Relaxed structures from a DFT study of interstitial Li at the coherent twin boundary on (111) in C (Fd-3m)

They can include metastable forms and reference structures, such as a clean host or a free molecule. Learned potentials proposed many of the starting structures, and made any amorphous part.

A guest at one site (C432Li, charge +1), relaxed in r2SCAN:
433
Lattice="7.5515 -4.3599 0 0 8.7197 0 0 0 37.0507" pbc="T T T"
C 6.291 -2.181 1.501
C 0.001 0 1.499
C 2.514 -0.006 1.498
C 5.034 -0.006 1.498
C 7.547 0 1.499
C 1.252 2.18 1.498
C 3.774 2.179 1.503
C 6.296 2.18 1.498
C 2.512 4.362 1.498
C 5.037 4.362 1.498
C 1.257 6.538 1.501
C 3.774 6.535 1.499
C 5.034 -2.907 2.016
C 7.549 -2.907 2.016
C 3.774 -0.736 2.009
C 6.291 -0.73 2.016
C 2.509 1.448 2.006
C 5.039 1.448 2.006
C 1.25 3.636 2.009
C 3.774 3.639 2.006
C 6.298 3.636 2.009
C 0 5.813 2.016
C 2.514 5.813 2.016
C 1.257 7.99 2.016
C 2.48 1.431 3.534
C 5.069 1.431 3.534
C 3.774 3.673 3.534
C 5.037 -2.907 3.562
C 7.547 -2.905 3.562
C 3.774 -0.761 3.552
C 6.29 -0.732 3.562
C 1.229 3.648 3.552
C 6.32 3.648 3.552
C 0.002 5.815 3.562
C 2.511 5.813 3.562
C 1.258 7.987 3.562
C 6.296 -3.627 4.08
C 5.037 -1.463 4.08
C 7.541 -1.454 4.08
C 3.774 0.647 4.052
C 1.246 0.719 4.079
C 6.303 0.719 4.079
C 2.448 2.944 4.052
C 5.1 2.944 4.052
C 1.252 5.093 4.08
C 3.774 5.098 4.079
C 0.008 7.266 4.08
C 2.511 7.257 4.08
Li 3.774 2.179 4.6
C 6.297 -3.63 5.627
C 5.034 -1.462 5.627
C 7.543 -1.452 5.627
C 1.258 0.726 5.627
C 6.291 0.726 5.627
C 1.252 5.09 5.627
C 3.774 5.085 5.627
C 0.005 7.267 5.627
C 2.514 7.258 5.627
C 3.774 0.682 5.657
C 2.478 2.927 5.657
C 5.07 2.927 5.657
C 6.291 -2.181 6.144
C 0.001 0 6.144
C 7.548 0 6.144
C 1.257 6.538 6.144
C 3.774 6.536 6.144
C 2.509 -0.013 6.151
C 5.039 -0.013 6.151
C 1.244 2.179 6.151
C 3.774 2.179 6.227
C 6.305 2.179 6.151
C 2.509 4.37 6.151
C 5.04 4.37 6.151
C 6.291 -2.181 7.688
C 2.513 -0.005 7.693
C 5.035 -0.005 7.693
C 7.549 -0.001 7.688
C 1.253 2.179 7.693
C 3.774 2.179 7.722
C 6.296 2.179 7.693
C 2.514 4.363 7.693
C 5.035 4.363 7.693
C 1.257 6.539 7.688
C 3.774 6.537 7.688
C 0 8.719 7.688
C 5.033 -2.906 8.208
C 7.548 -2.908 8.208
C 3.774 -0.73 8.207
C 6.293 -0.729 8.208
C 2.51 1.449 8.215
C 5.039 1.449 8.215
C 1.255 3.633 8.207
C 3.774 3.639 8.215
C 6.293 3.633 8.207
C 0 5.811 8.208
C 2.515 5.814 8.208
C 1.256 7.99 8.208
C 5.033 -2.907 9.773
C 7.549 -2.908 9.773
C 3.774 -0.728 9.773
C 6.292 -0.729 9.773
C 2.513 1.451 9.777
C 5.035 1.451 9.777
C 1.257 3.632 9.773
C 3.774 3.635 9.777
C 6.292 3.632 9.773
C 0 5.812 9.773
C 2.516 5.813 9.773
C 1.256 7.991 9.773
C 6.292 -2.181 10.29
C 2.515 -0.002 10.291
C 5.034 -0.002 10.291
C 7.55 -0.001 10.29
C 1.256 2.179 10.291
C 3.774 2.179 10.291
C 6.293 2.179 10.291
C 2.515 4.36 10.291
C 5.034 4.36 10.291
C 7.55 4.359 10.29
C 1.257 6.539 10.29
C 3.774 6.539 10.29
C 6.292 -2.181 11.829
C 2.516 -0.002 11.83
C 5.033 -0.002 11.83
C 7.55 -0.001 11.829
C 1.257 2.179 11.83
C 3.774 2.179 11.83
C 6.292 2.179 11.83
C 2.516 4.359 11.83
C 5.033 4.359 11.83
C 7.55 4.359 11.829
C 1.257 6.539 11.829
C 3.774 6.539 11.829
C 5.033 -1.455 12.343
C 7.55 -1.454 12.343
C 1.257 0.725 12.343
C 3.775 0.725 12.343
C 6.292 0.725 12.343
C 2.516 2.906 12.343
C 5.033 2.906 12.343
C 7.55 2.905 12.343
C 1.257 5.085 12.343
C 3.775 5.085 12.343
C 6.292 5.085 12.343
C 2.516 7.265 12.343
C 5.033 -1.455 13.883
C 7.55 -1.454 13.883
C 1.257 0.725 13.883
C 3.775 0.725 13.883
C 6.292 0.725 13.883
C 2.516 2.905 13.883
C 5.033 2.905 13.883
C 7.55 2.905 13.883
C 1.257 5.085 13.883
C 3.775 5.085 13.883
C 6.292 5.085 13.883
C 2.516 7.265 13.883
C 7.55 -2.908 14.396
C 3.775 -0.728 14.396
C 6.292 -0.728 14.396
C 2.516 1.452 14.396
C 5.033 1.452 14.396
C 7.55 1.452 14.396
C 1.257 3.632 14.396
C 3.775 3.632 14.396
C 6.292 3.632 14.396
C 2.516 5.812 14.396
C 5.033 5.812 14.396
C 1.257 7.992 14.396
C 7.55 -2.908 15.936
C 3.775 -0.728 15.936
C 6.292 -0.728 15.936
C 2.516 1.452 15.936
C 5.033 1.452 15.936
C 7.55 1.452 15.936
C 1.257 3.632 15.936
C 3.775 3.632 15.936
C 6.292 3.632 15.936
C 2.516 5.812 15.936
C 5.033 5.812 15.936
C 1.257 7.992 15.936
C 6.292 -2.181 16.449
C 2.516 -0.001 16.449
C 5.033 -0.001 16.449
C 7.55 -0.001 16.449
C 1.257 2.179 16.449
C 3.775 2.179 16.449
C 6.292 2.179 16.449
C 2.516 4.359 16.449
C 5.033 4.359 16.449
C 7.55 4.359 16.449
C 1.257 6.539 16.449
C 3.775 6.539 16.449
C 6.292 -2.181 17.989
C 2.516 -0.001 17.989
C 5.033 -0.001 17.989
C 7.55 -0.001 17.989
C 1.258 2.179 17.989
C 3.775 2.179 17.989
C 6.292 2.179 17.989
C 2.516 4.359 17.989
C 5.033 4.359 17.989
C 7.55 4.359 17.989
C 1.258 6.539 17.989
C 3.775 6.539 17.989
C 5.033 -1.454 18.502
C 7.55 -1.454 18.502
C 1.258 0.726 18.502
C 3.775 0.726 18.502
C 6.292 0.726 18.502
C 2.516 2.905 18.502
C 5.033 2.905 18.502
C 7.55 2.905 18.502
C 1.258 5.085 18.502
C 3.775 5.085 18.502
C 6.292 5.085 18.502
C 2.516 7.265 18.502
C 5.033 -1.454 20.042
C 7.55 -1.454 20.042
C 1.258 0.726 20.042
C 3.775 0.726 20.042
C 6.292 0.726 20.042
C 2.516 2.905 20.042
C 5.033 2.905 20.042
C 7.55 2.905 20.042
C 1.258 5.085 20.042
C 3.775 5.085 20.042
C 6.292 5.085 20.042
C 2.516 7.265 20.042
C 7.55 -2.908 20.555
C 3.775 -0.728 20.555
C 6.292 -0.728 20.555
C 2.516 1.452 20.555
C 5.033 1.452 20.555
C 7.55 1.452 20.555
C 1.258 3.632 20.555
C 3.775 3.632 20.555
C 6.292 3.632 20.555
C 2.516 5.812 20.555
C 5.033 5.812 20.555
C 1.258 7.992 20.555
C 7.55 -2.908 22.096
C 3.775 -0.728 22.096
C 6.292 -0.728 22.096
C 2.516 1.452 22.096
C 5.033 1.452 22.096
C 7.55 1.452 22.096
C 1.258 3.632 22.096
C 3.775 3.632 22.096
C 6.292 3.632 22.096
C 2.516 5.812 22.096
C 5.033 5.812 22.096
C 1.258 7.992 22.096
C 6.292 -2.181 22.608
C 2.516 -0.001 22.608
C 5.033 -0.001 22.608
C 7.55 -0.001 22.608
C 1.258 2.179 22.608
C 3.775 2.179 22.608
C 6.292 2.179 22.608
C 2.516 4.359 22.608
C 5.033 4.359 22.608
C 7.55 4.359 22.608
C 1.258 6.539 22.608
C 3.775 6.539 22.608
C 6.292 -2.181 24.149
C 2.516 -0.001 24.149
C 5.033 -0.001 24.149
C 7.55 -0.001 24.149
C 1.258 2.179 24.149
C 3.775 2.179 24.148
C 6.292 2.179 24.149
C 2.516 4.359 24.149
C 5.033 4.359 24.149
C 7.55 4.359 24.149
C 1.258 6.539 24.149
C 3.775 6.539 24.149
C 5.033 -1.454 24.662
C 7.55 -1.454 24.662
C 1.258 0.726 24.662
C 3.775 0.726 24.662
C 6.292 0.726 24.662
C 2.516 2.905 24.662
C 5.033 2.905 24.662
C 7.55 2.905 24.662
C 1.258 5.085 24.662
C 3.775 5.085 24.662
C 6.292 5.085 24.662
C 2.516 7.265 24.662
C 5.033 -1.454 26.2
C 7.55 -1.454 26.2
C 1.258 0.726 26.2
C 3.775 0.726 26.2
C 6.292 0.726 26.2
C 2.516 2.905 26.2
C 5.033 2.905 26.2
C 7.55 2.905 26.2
C 1.258 5.085 26.2
C 3.775 5.085 26.2
C 6.292 5.085 26.2
C 2.516 7.265 26.2
C 7.55 -2.908 26.717
C 3.775 -0.728 26.717
C 6.292 -0.728 26.717
C 2.516 1.452 26.717
C 5.033 1.452 26.717
C 7.55 1.452 26.717
C 1.258 3.632 26.717
C 3.775 3.632 26.717
C 6.292 3.632 26.717
C 2.516 5.812 26.717
C 5.033 5.812 26.717
C 1.258 7.992 26.717
C 7.55 -2.908 28.281
C 3.775 -0.728 28.281
C 6.292 -0.728 28.281
C 2.516 1.452 28.281
C 5.033 1.452 28.281
C 7.55 1.452 28.281
C 1.257 3.632 28.281
C 3.775 3.632 28.281
C 6.292 3.632 28.281
C 2.516 5.812 28.281
C 5.033 5.812 28.281
C 1.257 7.992 28.281
C 5.033 -1.454 28.798
C 7.55 -1.454 28.798
C 1.257 0.726 28.798
C 3.775 0.726 28.798
C 6.292 0.726 28.798
C 2.516 2.905 28.798
C 5.033 2.905 28.798
C 7.55 2.905 28.798
C 1.257 5.085 28.798
C 3.775 5.085 28.798
C 6.292 5.085 28.798
C 2.516 7.265 28.798
C 5.033 -1.454 30.336
C 7.55 -1.454 30.336
C 1.257 0.726 30.337
C 3.775 0.726 30.336
C 6.292 0.726 30.337
C 2.516 2.905 30.336
C 5.033 2.905 30.336
C 7.55 2.905 30.336
C 1.257 5.085 30.336
C 3.775 5.085 30.337
C 6.292 5.085 30.336
C 2.516 7.265 30.336
C 6.292 -2.181 30.85
C 2.516 -0.001 30.85
C 5.033 -0.001 30.85
C 7.55 -0.001 30.85
C 1.257 2.179 30.85
C 3.775 2.179 30.85
C 6.292 2.179 30.85
C 2.516 4.359 30.85
C 5.033 4.359 30.85
C 7.55 4.359 30.85
C 1.257 6.539 30.85
C 3.775 6.539 30.85
C 6.292 -2.181 32.39
C 2.516 -0.001 32.39
C 5.033 -0.001 32.39
C 7.55 -0.001 32.39
C 1.257 2.179 32.39
C 3.774 2.179 32.39
C 6.292 2.179 32.39
C 2.516 4.359 32.39
C 5.033 4.359 32.39
C 7.55 4.359 32.39
C 1.257 6.539 32.39
C 3.774 6.539 32.39
C 7.55 -2.908 32.903
C 3.774 -0.728 32.903
C 6.292 -0.728 32.903
C 2.516 1.452 32.903
C 5.033 1.452 32.903
C 7.55 1.452 32.903
C 1.257 3.632 32.903
C 3.774 3.632 32.903
C 6.292 3.632 32.903
C 2.516 5.812 32.903
C 5.033 5.812 32.903
C 1.257 7.992 32.903
C 7.55 -2.908 34.443
C 3.774 -0.728 34.443
C 6.291 -0.728 34.443
C 2.516 1.452 34.443
C 5.033 1.452 34.443
C 7.55 1.452 34.443
C 1.257 3.632 34.443
C 3.774 3.632 34.443
C 6.292 3.632 34.443
C 2.516 5.812 34.443
C 5.033 5.812 34.443
C 1.257 7.992 34.443
C 5.033 -1.455 34.956
C 7.55 -1.454 34.956
C 1.257 0.726 34.956
C 3.774 0.725 34.956
C 6.291 0.726 34.956
C 2.516 2.905 34.956
C 5.033 2.905 34.956
C 7.55 2.906 34.956
C 1.257 5.085 34.956
C 3.774 5.085 34.956
C 6.292 5.085 34.956
C 2.516 7.265 34.956
C 5.033 -1.456 36.496
C 7.549 -1.454 36.496
C 1.257 0.725 36.496
C 3.774 0.725 36.497
C 6.291 0.725 36.496
C 2.515 2.906 36.497
C 5.034 2.906 36.497
C 1.256 5.086 36.496
C 3.774 5.085 36.496
C 6.292 5.086 36.496
C 0 7.266 36.496
C 2.516 7.264 36.496
C 6.291 -2.181 37.01
C 0 0 37.009
C 2.516 -0.003 37.009
C 5.033 -0.003 37.009
C 7.549 0 37.009
C 1.256 2.179 37.009
C 3.774 2.179 37.011
C 6.293 2.179 37.009
C 2.514 4.36 37.009
C 5.034 4.36 37.009
C 1.257 6.539 37.01
C 3.774 6.537 37.009

A guest at one site (C432Li, charge +1), relaxed in r2SCAN:
433
Lattice="7.5515 -4.3599 0 0 8.7197 0 0 0 37.0507" pbc="T T T"
C 3.776 -2.18 1.504
C 6.293 -2.18 1.504
C 0 0 1.504
C 2.518 0 1.504
C 5.035 0 1.504
C 1.259 2.18 1.504
C 3.776 2.18 1.504
C 6.293 2.18 1.504
C 0 4.36 1.504
C 2.518 4.36 1.504
C 5.035 4.36 1.504
C 1.259 6.54 1.504
C 5.035 -2.907 2.017
C 1.259 -0.727 2.017
C 3.776 -0.727 2.017
C 6.293 -0.727 2.017
C 0 1.453 2.017
C 2.518 1.453 2.017
C 5.035 1.453 2.017
C 1.259 3.633 2.017
C 3.776 3.633 2.017
C 6.293 3.633 2.017
C 0 5.813 2.017
C 2.518 5.813 2.017
C 5.035 -2.907 3.557
C 1.259 -0.727 3.557
C 3.776 -0.727 3.557
C 6.293 -0.727 3.557
C 0 1.453 3.557
C 2.518 1.453 3.558
C 5.035 1.453 3.557
C 1.259 3.633 3.557
C 3.776 3.633 3.557
C 6.293 3.633 3.557
C 0 5.813 3.557
C 2.518 5.813 3.557
C 6.293 -3.633 4.07
C 2.518 -1.453 4.07
C 5.035 -1.453 4.07
C 1.259 0.726 4.071
C 3.776 0.726 4.071
C 6.293 0.726 4.07
C 0.001 2.906 4.07
C 2.518 2.906 4.071
C 5.035 2.906 4.07
C 1.259 5.086 4.07
C 3.776 5.086 4.07
C 0 7.266 4.07
C 6.293 -3.633 5.61
C 2.518 -1.453 5.611
C 5.035 -1.454 5.61
C 1.259 0.726 5.611
C 3.776 0.726 5.611
C 6.293 0.726 5.61
C 0 2.906 5.611
C 2.518 2.906 5.611
C 5.035 2.906 5.611
C 1.259 5.086 5.61
C 3.776 5.086 5.61
C 0 7.266 5.61
C 3.776 -2.18 6.123
C 6.293 -2.18 6.123
C 0 0 6.123
C 2.518 0 6.124
C 5.035 0 6.123
C 1.259 2.18 6.124
C 3.776 2.18 6.124
C 6.293 2.18 6.123
C 0.001 4.36 6.123
C 2.518 4.36 6.123
C 5.035 4.36 6.123
C 1.259 6.54 6.123
C 3.777 -2.18 7.662
C 6.293 -2.18 7.662
C 2.518 -0.001 7.664
C 5.036 -0.001 7.662
C 1.259 2.18 7.664
C 3.777 2.18 7.664
C 6.294 2.179 7.662
C 0.001 4.36 7.662
C 2.518 4.361 7.662
C 5.035 4.36 7.662
C 1.259 6.54 7.662
C -0.001 8.719 7.662
C 5.035 -2.907 8.18
C 7.55 -2.908 8.179
C 3.778 -0.728 8.179
C 6.295 -0.728 8.179
C 2.518 1.453 8.181
C 5.036 1.452 8.179
C 1.259 3.635 8.179
C 3.776 3.635 8.179
C 6.292 3.632 8.179
C 0 5.813 8.18
C 2.518 5.815 8.179
C 1.258 7.992 8.179
C 5.035 -2.907 9.746
C 7.547 -2.908 9.742
C 3.78 -0.73 9.742
C 6.296 -0.729 9.743
C 2.518 1.453 9.748
C 5.04 1.451 9.742
C 1.258 3.638 9.742
C 3.777 3.638 9.742
C 6.29 3.631 9.743
C 0 5.813 9.746
C 2.518 5.816 9.743
C 1.255 7.989 9.742
C 3.778 -2.181 10.265
C 6.292 -2.181 10.265
C 2.518 -0.007 10.254
C 5.042 -0.004 10.258
C 1.253 2.183 10.254
C 3.783 2.183 10.254
C 6.295 2.179 10.265
C 0 4.361 10.265
C 2.518 4.368 10.258
C 5.035 4.361 10.265
C 7.545 4.356 10.258
C 1.258 6.539 10.265
C 3.781 -2.181 11.808
C 6.29 -2.183 11.808
C 2.518 -0.042 11.781
C 5.063 -0.017 11.799
C 1.223 2.201 11.781
C 3.812 2.201 11.781
C 6.297 2.177 11.808
C 7.523 4.343 11.799
C 0.002 4.364 11.808
C 2.518 4.393 11.799
C 5.034 4.364 11.808
C 1.255 6.538 11.808
C 5.04 -1.461 12.327
C 7.541 -1.447 12.326
C 1.191 0.687 12.3
C 3.844 0.687 12.3
C 6.303 0.726 12.327
C 5.046 2.913 12.326
C 7.547 2.899 12.327
C 2.518 2.984 12.3
C 1.255 5.095 12.327
C 3.78 5.095 12.327
C 6.284 5.086 12.327
C 2.518 7.253 12.326
Li 2.518 1.453 12.847
C 2.518 -1.453 13.874
C 5.04 -1.458 13.874
C 1.222 0.705 13.904
C 3.813 0.705 13.904
C 6.3 0.724 13.874
C 0.001 2.906 13.874
C 2.518 2.949 13.904
C 5.034 2.906 13.874
C 7.546 2.902 13.874
C 1.258 5.094 13.874
C 3.778 5.094 13.874
C 6.286 5.084 13.874
C 5.035 -2.907 14.391
C 7.539 -2.907 14.398
C 3.783 -0.738 14.398
C 6.296 -0.728 14.391
C 5.048 1.453 14.398
C 1.253 3.645 14.398
C 3.782 3.645 14.398
C 6.291 3.632 14.391
C 0 5.813 14.391
C 2.518 5.816 14.391
C 1.252 7.982 14.398
C 2.518 1.453 14.474
C 5.035 -2.907 15.936
C 7.547 -2.907 15.941
C 3.778 -0.731 15.941
C 6.294 -0.727 15.936
C 5.039 1.453 15.941
C 1.257 3.637 15.941
C 3.779 3.637 15.941
C 6.292 3.632 15.936
C 0 5.813 15.936
C 2.518 5.814 15.936
C 1.257 7.989 15.941
C 2.518 1.453 15.971
C 6.292 -2.18 16.452
C 2.518 -0.007 16.46
C 5.037 -0.001 16.452
C 7.551 0.001 16.452
C 1.253 2.183 16.46
C 3.782 2.183 16.46
C 6.295 2.18 16.452
C 2.518 4.362 16.452
C 5.036 4.361 16.452
C 7.55 4.359 16.452
C 1.259 6.538 16.452
C 3.777 6.538 16.452
C 3.776 -2.181 17.994
C 6.292 -2.18 17.994
C 2.518 -0.003 17.998
C 5.036 -0.001 17.994
C 1.257 2.181 17.998
C 3.779 2.181 17.998
C 6.294 2.18 17.994
C 0 4.36 17.994
C 2.518 4.361 17.994
C 5.035 4.36 17.994
C 1.259 6.539 17.994
C 0 8.719 17.994
C 6.293 -3.633 18.507
C 5.035 -1.454 18.507
C 7.55 -1.453 18.509
C 1.258 0.726 18.508
C 3.777 0.726 18.508
C 6.293 0.727 18.507
C 2.518 2.908 18.508
C 5.036 2.907 18.509
C 1.259 5.086 18.507
C 3.776 5.086 18.507
C 0.001 7.266 18.507
C 2.518 7.264 18.509
C 6.293 -3.633 20.048
C 2.518 -1.454 20.048
C 5.035 -1.454 20.048
C 1.259 0.726 20.048
C 3.776 0.726 20.048
C 6.293 0.727 20.048
C 0 2.907 20.048
C 2.518 2.907 20.048
C 5.035 2.907 20.048
C 1.259 5.086 20.048
C 3.776 5.086 20.048
C 0.001 7.266 20.048
C 5.035 -2.907 20.561
C 1.259 -0.727 20.561
C 3.776 -0.727 20.561
C 6.293 -0.727 20.561
C 0 1.453 20.561
C 2.518 1.453 20.561
C 5.035 1.453 20.561
C 1.259 3.633 20.561
C 3.776 3.633 20.561
C 6.294 3.633 20.561
C 0 5.813 20.561
C 2.518 5.813 20.561
C 5.035 -2.907 22.101
C 1.259 -0.727 22.101
C 3.776 -0.727 22.101
C 6.293 -0.727 22.101
C 0 1.453 22.101
C 2.518 1.453 22.101
C 5.035 1.453 22.101
C 1.259 3.633 22.101
C 3.776 3.633 22.101
C 6.293 3.633 22.101
C 0 5.813 22.101
C 2.518 5.813 22.101
C 3.776 -2.18 22.614
C 6.293 -2.18 22.614
C 0 0 22.614
C 2.518 0 22.614
C 5.035 0 22.614
C 1.259 2.18 22.614
C 3.776 2.18 22.614
C 6.293 2.18 22.614
C 0 4.36 22.614
C 2.518 4.36 22.614
C 5.035 4.36 22.614
C 1.259 6.54 22.614
C 3.776 -2.18 24.154
C 6.293 -2.18 24.154
C 0 0 24.154
C 2.518 0 24.154
C 5.035 0 24.154
C 1.259 2.18 24.154
C 3.776 2.18 24.154
C 6.293 2.18 24.154
C 0 4.36 24.154
C 2.518 4.36 24.154
C 5.035 4.36 24.154
C 1.259 6.54 24.154
C 6.293 -3.633 24.667
C 2.518 -1.453 24.667
C 5.035 -1.453 24.667
C 1.259 0.726 24.667
C 3.776 0.726 24.667
C 6.293 0.726 24.667
C 0 2.906 24.667
C 2.518 2.906 24.667
C 5.035 2.906 24.667
C 1.259 5.086 24.667
C 3.776 5.086 24.667
C 0 7.266 24.667
C 6.293 -3.633 26.206
C 2.518 -1.453 26.206
C 5.035 -1.453 26.206
C 1.259 0.726 26.206
C 3.776 0.726 26.206
C 6.293 0.726 26.206
C 0 2.906 26.206
C 2.518 2.906 26.206
C 5.035 2.906 26.206
C 1.259 5.086 26.206
C 3.776 5.086 26.206
C 0 7.266 26.206
C 5.035 -2.907 26.723
C 1.259 -0.727 26.723
C 3.776 -0.727 26.723
C 6.293 -0.727 26.723
C 0 1.453 26.723
C 2.518 1.453 26.723
C 5.035 1.453 26.723
C 1.259 3.633 26.723
C 3.776 3.633 26.723
C 6.293 3.633 26.723
C 0 5.813 26.723
C 2.518 5.813 26.723
C 5.035 -2.907 28.287
C 1.259 -0.727 28.287
C 3.776 -0.727 28.287
C 6.293 -0.727 28.287
C 0 1.453 28.287
C 2.518 1.453 28.287
C 5.035 1.453 28.287
C 1.259 3.633 28.287
C 3.776 3.633 28.287
C 6.293 3.633 28.287
C 0 5.813 28.287
C 2.518 5.813 28.287
C 6.293 -3.633 28.803
C 2.518 -1.453 28.803
C 5.035 -1.453 28.803
C 1.259 0.726 28.803
C 3.776 0.726 28.803
C 6.293 0.726 28.803
C 0 2.906 28.803
C 2.518 2.906 28.803
C 5.035 2.906 28.803
C 1.259 5.086 28.803
C 3.776 5.086 28.803
C 0 7.266 28.803
C 6.293 -3.633 30.342
C 2.518 -1.453 30.342
C 5.035 -1.453 30.342
C 1.259 0.726 30.342
C 3.776 0.726 30.342
C 6.293 0.726 30.342
C 0 2.906 30.342
C 2.518 2.906 30.342
C 5.035 2.906 30.342
C 1.259 5.086 30.342
C 3.776 5.086 30.342
C 0 7.266 30.342
C 3.776 -2.18 30.855
C 6.293 -2.18 30.855
C 0 0 30.855
C 2.518 0 30.855
C 5.035 0 30.855
C 1.259 2.18 30.855
C 3.776 2.18 30.855
C 6.293 2.18 30.855
C 0 4.36 30.855
C 2.518 4.36 30.855
C 5.035 4.36 30.855
C 1.259 6.54 30.855
C 3.776 -2.18 32.395
C 6.293 -2.18 32.395
C 0 0 32.395
C 2.518 0 32.395
C 5.035 0 32.395
C 1.259 2.18 32.395
C 3.776 2.18 32.395
C 6.293 2.18 32.395
C 0 4.36 32.395
C 2.518 4.36 32.395
C 5.035 4.36 32.395
C 1.259 6.54 32.395
C 5.035 -2.907 32.908
C 1.259 -0.727 32.908
C 3.776 -0.727 32.908
C 6.293 -0.727 32.908
C 0 1.453 32.908
C 2.518 1.453 32.908
C 5.035 1.453 32.908
C 1.259 3.633 32.908
C 3.776 3.633 32.908
C 6.293 3.633 32.908
C 0 5.813 32.908
C 2.518 5.813 32.908
C 5.035 -2.907 34.449
C 1.259 -0.727 34.449
C 3.776 -0.727 34.449
C 6.293 -0.727 34.449
C 0 1.453 34.449
C 2.518 1.453 34.449
C 5.035 1.453 34.449
C 1.259 3.633 34.449
C 3.776 3.633 34.449
C 6.293 3.633 34.449
C 0 5.813 34.449
C 2.518 5.813 34.449
C 6.293 -3.633 34.962
C 2.518 -1.453 34.962
C 5.035 -1.453 34.962
C 1.259 0.726 34.962
C 3.776 0.726 34.962
C 6.293 0.726 34.962
C 0 2.906 34.962
C 2.518 2.906 34.962
C 5.035 2.906 34.962
C 1.259 5.086 34.962
C 3.776 5.086 34.962
C 0 7.266 34.962
C 6.293 -3.633 36.502
C 2.518 -1.453 36.502
C 5.035 -1.453 36.502
C 1.259 0.726 36.502
C 3.776 0.726 36.502
C 6.293 0.726 36.502
C 0 2.906 36.502
C 2.518 2.906 36.502
C 5.035 2.906 36.502
C 1.259 5.086 36.502
C 3.776 5.086 36.502
C 0 7.266 36.502
C 3.776 -2.18 37.015
C 6.293 -2.18 37.015
C 0 0 37.015
C 2.518 0 37.015
C 5.035 0 37.015
C 1.259 2.18 37.015
C 3.776 2.18 37.015
C 6.293 2.18 37.015
C 0 4.36 37.015
C 2.518 4.36 37.015
C 5.035 4.36 37.015
C 1.259 6.54 37.015
